Relaxed surfaces of Ag3NSeO3 (R3c)

Miller indices refer to the conventional cell with roughly a = 8.5 Å, c = 11.4 Å. A slab's termination, or an adsorbate's site, needn't be the most stable one. Unless it was free, the lattice is the bulk crystal's, which may come from another functional.

A (0001) slab (18 Ag, 6 N, 18 O and 6 Se atoms), relaxed in r2SCAN+rVV10 with the first 18 atoms held:
48
Lattice="8.4027 0 0 -4.2014 7.277 0 0 0 25.9815" pbc="T T F"
Se 0 4.851 11.001
N 0 0 11.18
O -0.213 3.315 11.643
O 1.437 5.435 11.643
O -1.224 5.804 11.643
Ag 3.588 0.516 12.31
Ag 6.162 2.849 12.31
Ag 2.854 3.912 12.31
Se 0 0 12.901
N 4.201 2.426 13.08
O 6.966 0.584 13.543
O 1.224 0.953 13.543
O 4.414 5.741 13.543
Ag 0.613 2.941 14.21
Ag -1.961 5.275 14.21
Ag 1.347 6.337 14.21
Se 4.201 2.426 14.802
N 0 4.851 14.981
Se 0 0 7.185
O 1.442 0.532 7.931
O 7.221 0.982 7.931
O 3.942 5.762 7.931
Ag -0.603 2.87 8.697
Ag 2.017 5.319 8.697
Ag -1.414 6.364 8.697
Se 4.201 2.426 8.995
N 0 4.851 9.274
O 4.393 0.908 9.768
O 2.791 3.019 9.768
O 5.42 3.35 9.768
Ag 6.446 0.491 10.379
Ag 1.404 1.449 10.379
Ag 4.755 5.336 10.379
O 3.799 0.914 15.418
O 5.711 2.833 15.418
O 3.094 3.53 15.418
Ag 1.819 0.461 16.213
Ag 7.094 1.345 16.213
Ag 3.691 5.471 16.213
Se 0 4.851 16.725
N 0 0 16.928
O 0.281 3.319 17.342
O -1.467 5.374 17.342
O 1.187 5.86 17.342
Ag 4.83 0.623 17.813
Ag 2.326 2.783 17.813
Ag 5.448 3.871 17.813
N 4.201 2.426 18.421

A (11-20) slab (18 Ag, 6 N, 18 O and 6 Se atoms), relaxed in r2SCAN+rVV10:
48
Lattice="6.1629 0 0 0.8692 8.9757 0 0 0 26.724" pbc="T T F"
O 5.659 1.794 7.85
Ag 0.693 3.701 7.775
O 3.091 6.686 7.791
Ag 5.117 7.799 8.417
Ag 1.445 1.173 8.717
O 3.885 3.579 8.862
Se 4.54 2.087 9.108
Se 2.126 6.542 9.115
N 3.446 0.778 9.191
N 1.008 5.242 9.175
O 1.209 7.973 9.267
Ag 5.136 5.516 9.957
O 5.508 2.17 10.5
Ag 1.731 3.703 10.532
O 3.136 6.516 10.469
Ag 4.293 8.844 11.157
Ag 1.179 8.756 11.354
O 2.404 2.164 11.925
Ag 4.738 3.537 12.042
O 6.231 6.405 12.15
Ag 2.053 5.684 12.746
O 4.24 7.916 13.141
N 0.518 0.608 13.347
Se 1.554 1.986 13.362
N 4.034 5.096 13.377
Se 5.07 6.474 13.362
O 0.723 3.428 13.583
Ag 4.7 1.197 13.978
O 2.715 1.917 14.574
Ag 2.091 8.025 14.682
O 5.92 6.651 14.799
Ag 3.826 4.268 15.37
Ag 0.777 4.356 15.567
O 2.861 6.658 16.224
Ag 5.247 8.191 16.192
O 5.782 2.028 16.255
Ag 1.62 1.029 16.767
N 3.655 0.754 17.549
O 3.856 3.486 17.457
N 0.799 5.266 17.533
Se 4.773 2.054 17.609
Se 1.893 6.574 17.616
O 1.238 8.067 17.862
Ag 4.961 5.661 18.007
Ag 1.601 3.311 18.307
O 5.738 2.198 18.933
O 3.012 6.282 18.874
Ag 4.209 8.189 18.949

A (0001) slab (36 Ag, 12 N, 36 O and 12 Se atoms), relaxed in r2SCAN+rVV10 with the first 38 atoms held:
96
Lattice="8.4027 0 0 0 14.5539 0 0 0 25.8024" pbc="T T F"
Ag 7.789 2.941 11.001
Ag 1.961 5.275 11.001
Ag 7.055 6.337 11.001
Ag 3.588 10.218 11.001
Ag 6.162 12.552 11.001
Ag 2.854 13.614 11.001
Se 4.201 2.426 11.592
Se 0 9.703 11.592
N 0 4.851 11.771
N 4.201 12.128 11.771
O 4.414 0.889 12.234
O 2.764 3.009 12.234
O 5.425 3.378 12.234
O 0.213 8.166 12.234
O 6.966 10.286 12.234
O 1.224 10.655 12.234
Ag 6.442 0.424 12.901
Ag 1.347 1.486 12.901
Ag 4.815 5.367 12.901
Ag 2.241 7.701 12.901
Ag 5.549 8.763 12.901
Ag 0.613 12.644 12.901
Se 0 4.851 13.492
Se 4.201 12.128 13.492
N 0 0 13.672
N 4.201 7.277 13.672
O 8.19 3.315 14.134
O 1.437 5.435 14.134
O 7.179 5.804 14.134
O 3.988 10.592 14.134
O 5.638 12.712 14.134
O 2.977 13.081 14.134
Ag 3.588 0.516 14.802
Ag 6.162 2.849 14.802
Ag 2.854 3.912 14.802
Ag 7.789 7.793 14.802
Ag 1.961 10.126 14.802
Ag 7.055 11.189 14.802
Se 4.332 11.981 7.407
Se 7.764 4.437 7.686
O 0.256 5.935 7.73
O 0.589 3.293 7.811
Ag 2.421 0.162 8.025
Ag 2.349 5.833 8.002
O 2.782 12.402 7.985
Ag 7.557 12.404 7.969
O 5.319 13.247 8.034
N 0.211 14.366 8.087
N 4.374 6.411 8.171
O 4.695 10.648 8.377
Ag 4.618 4.355 9.018
Ag 2.203 2.874 9.088
Ag 0.288 7.643 9.064
Ag 6.555 10.143 9.141
Ag 1.465 11.107 9.071
Ag 4.879 0.46 9.16
O 6.99 4.419 9.183
Se 4.276 7.282 9.641
Se 0.014 0.008 9.747
O 3.137 8.509 9.754
N 4.188 2.369 9.867
N 0.083 9.655 9.857
O 5.754 7.944 10.134
O 7.128 0.976 10.259
O 1.388 0.651 10.525
O 8.18 13.082 10.572
O 3.898 6.223 10.922
Se 4.081 7.174 15.398
Se 0.162 14.45 15.4
N 4.22 2.45 15.638
N 8.388 9.683 15.575
O 4.496 5.614 15.816
O 2.509 7.435 15.92
O 0.349 12.888 15.889
O 1.383 0.846 16.007
O 7.174 0.511 16.14
O 5.027 8.237 16.227
Ag 5.562 13.696 16.522
Ag 6.423 5.174 16.664
Ag 0.7 6.401 17.042
N 8.285 4.528 17.224
Ag 2.223 11.797 17.219
Ag 7.416 2.548 17.3
Ag 1.536 3.4 17.282
Se 8.284 9.654 17.334
Se 4.39 2.552 17.419
Ag 3.132 9.268 17.382
Ag 5.328 10.963 17.43
N 4.074 12.559 17.378
Ag 2.995 14.387 17.565
O 0.86 8.439 17.945
O 6.742 9.432 17.889
O 5.525 1.483 17.979
O 4.662 4.047 18.001
O 0.406 11.072 18.011
O 2.933 2.013 18.101

A (10-14) slab (24 Ag, 8 N, 24 O and 8 Se atoms), relaxed in r2SCAN+rVV10 with the first 26 atoms held:
64
Lattice="8.4027 0 0 0 10.4205 0 0 0 25.0169" pbc="T T F"
Ag 6.442 1.691 10.705
Ag 1.961 6.902 10.705
O 5.638 4.251 11.027
O 2.764 9.461 11.027
Ag 1.347 0.702 11.093
Ag 7.055 5.912 11.093
O 2.977 3.907 11.162
O 5.425 9.117 11.162
N 0 2.367 11.268
N 0 7.577 11.268
Ag 3.588 2.299 12.508
Ag 4.815 7.509 12.508
Se 0 2.995 12.871
O 0.213 4.659 12.908
Se 0 8.205 12.871
O 8.19 9.869 12.908
Ag 6.162 0.126 13.36
Ag 2.241 5.336 13.36
O 6.966 2.685 13.681
Ag 5.549 4.347 13.747
O 1.437 7.896 13.681
Ag 2.854 9.557 13.747
O 1.224 2.342 13.816
O 7.179 7.552 13.816
N 4.201 0.801 13.922
N 4.201 6.012 13.922
Se 8.36 6.25 7.357
Se 8.315 0.951 7.519
O 0.295 7.908 7.562
O 8.096 2.64 7.666
Ag 3.302 6.092 7.828
Ag 6.153 3.339 8.194
Ag 2.206 8.598 8.156
O 1.435 0.706 8.284
O 6.943 6.028 8.287
O 1.119 5.495 8.371
Ag 5.583 7.628 8.446
Ag 2.779 2.354 8.556
N 4.154 4.044 8.594
N 4.187 9.185 8.575
O 7.228 0.357 8.683
Ag 0.503 3.879 9.753
Ag 7.858 9.098 9.847
Se 4.201 4.564 10.234
Se 4.202 9.761 10.187
O 4.4 1.007 10.257
O 4.008 6.233 10.371
Ag 0.102 5.859 15.121
Ag 0.644 0.783 15.206
Se 4.016 6.721 15.522
O 4.465 8.334 15.492
Se 4.124 1.366 15.586
O 3.989 3.042 15.651
Ag 6.473 9.05 15.781
Ag 1.916 3.64 16.053
O 2.429 6.69 16.058
Ag 7.167 2.394 16.3
Ag 1.178 8.399 16.259
O 2.84 0.709 16.369
O 5.565 0.944 16.355
N 8.201 9.842 16.397
N 8.362 4.047 16.52
Ag 6.567 4.983 16.69
O 4.786 5.991 16.801

A (10-14) slab (24 Ag, 8 N, 24 O and 8 Se atoms), relaxed in r2SCAN+rVV10 with the first 26 atoms held:
64
Lattice="8.4027 0 0 0 10.4205 0 0 0 25.0169" pbc="T T F"
Ag 6.442 1.691 10.705
Ag 1.961 6.902 10.705
O 5.638 4.251 11.027
O 2.764 9.461 11.027
Ag 1.347 0.702 11.093
Ag 7.055 5.912 11.093
O 2.977 3.907 11.162
O 5.425 9.117 11.162
N 0 2.367 11.268
N 0 7.577 11.268
Ag 3.588 2.299 12.508
Ag 4.815 7.509 12.508
Se 0 2.995 12.871
O 0.213 4.659 12.908
Se 0 8.205 12.871
O 8.19 9.869 12.908
Ag 6.162 0.126 13.36
Ag 2.241 5.336 13.36
O 6.966 2.685 13.681
Ag 5.549 4.347 13.747
O 1.437 7.896 13.681
Ag 2.854 9.557 13.747
O 1.224 2.342 13.816
O 7.179 7.552 13.816
N 4.201 0.801 13.922
N 4.201 6.012 13.922
Se 8.36 6.248 7.359
Se 8.314 0.952 7.519
O 0.295 7.906 7.564
O 8.095 2.64 7.667
Ag 3.3 6.096 7.834
Ag 6.152 3.339 8.196
Ag 2.205 8.6 8.157
O 1.434 0.705 8.282
O 6.943 6.027 8.29
O 1.119 5.491 8.371
Ag 5.585 7.629 8.447
Ag 2.779 2.353 8.559
N 4.152 4.045 8.595
N 4.187 9.183 8.575
O 7.227 0.355 8.682
Ag 0.504 3.88 9.755
Ag 7.857 9.101 9.851
Se 4.201 4.565 10.235
Se 4.202 9.761 10.187
O 4.399 1.006 10.253
O 4.008 6.234 10.373
Ag 8.363 5.85 15.055
Ag 0.637 0.782 15.219
Se 3.998 6.712 15.529
O 4.442 8.325 15.512
Se 4.113 1.386 15.579
O 3.968 3.063 15.618
Ag 6.443 9.066 15.823
Ag 1.913 3.7 16.034
O 2.401 6.654 16.026
Ag 1.142 8.354 16.242
Ag 7.155 2.446 16.275
O 2.834 0.729 16.365
O 5.554 0.994 16.362
N 8.205 9.825 16.4
N 8.353 4.112 16.477
Ag 6.546 5.013 16.765
O 4.741 5.981 16.826

A (10-11) slab (12 Ag, 4 N, 12 O and 4 Se atoms), relaxed in r2SCAN+rVV10 with the first 12 atoms held:
32
Lattice="6.1629 0 0 -0.4346 6.1476 0 0 0 25.733" pbc="T T F"
Ag 3.705 4.132 11.163
Se 0.665 5.123 11.25
Ag 4.113 1.072 11.367
O 5.682 4.227 12.088
O 1.478 6.038 12.399
Ag 0.623 2.099 13.334
N 4.808 1.263 13.391
O 2.6 3.028 13.368
Ag 4.515 5.437 14.23
Se 3.746 2.252 14.317
Ag 1.433 5.245 14.434
O 4.56 3.458 15.155
N 5.298 0.956 7.184
O 3 2.644 7.219
Ag 1.105 1.659 7.388
Se 4.239 1.931 8.11
Ag 5.013 5.194 8.077
Ag 2.146 5.022 8.329
O 5.005 3.218 8.892
O 3.399 1.047 9.294
O 0.263 0.068 10.284
Ag 1.018 2.107 10.345
N 1.716 4.128 10.316
O 2.919 1.341 15.433
O 5.95 0.547 16.415
Ag 0.46 2.612 16.381
N 1.242 4.606 16.485
Ag 3.204 4.662 17.238
Se 0.16 5.619 17.429
Ag 2.836 1.852 17.659
O 5.133 4.691 18.137
O 1.415 0.322 18.581
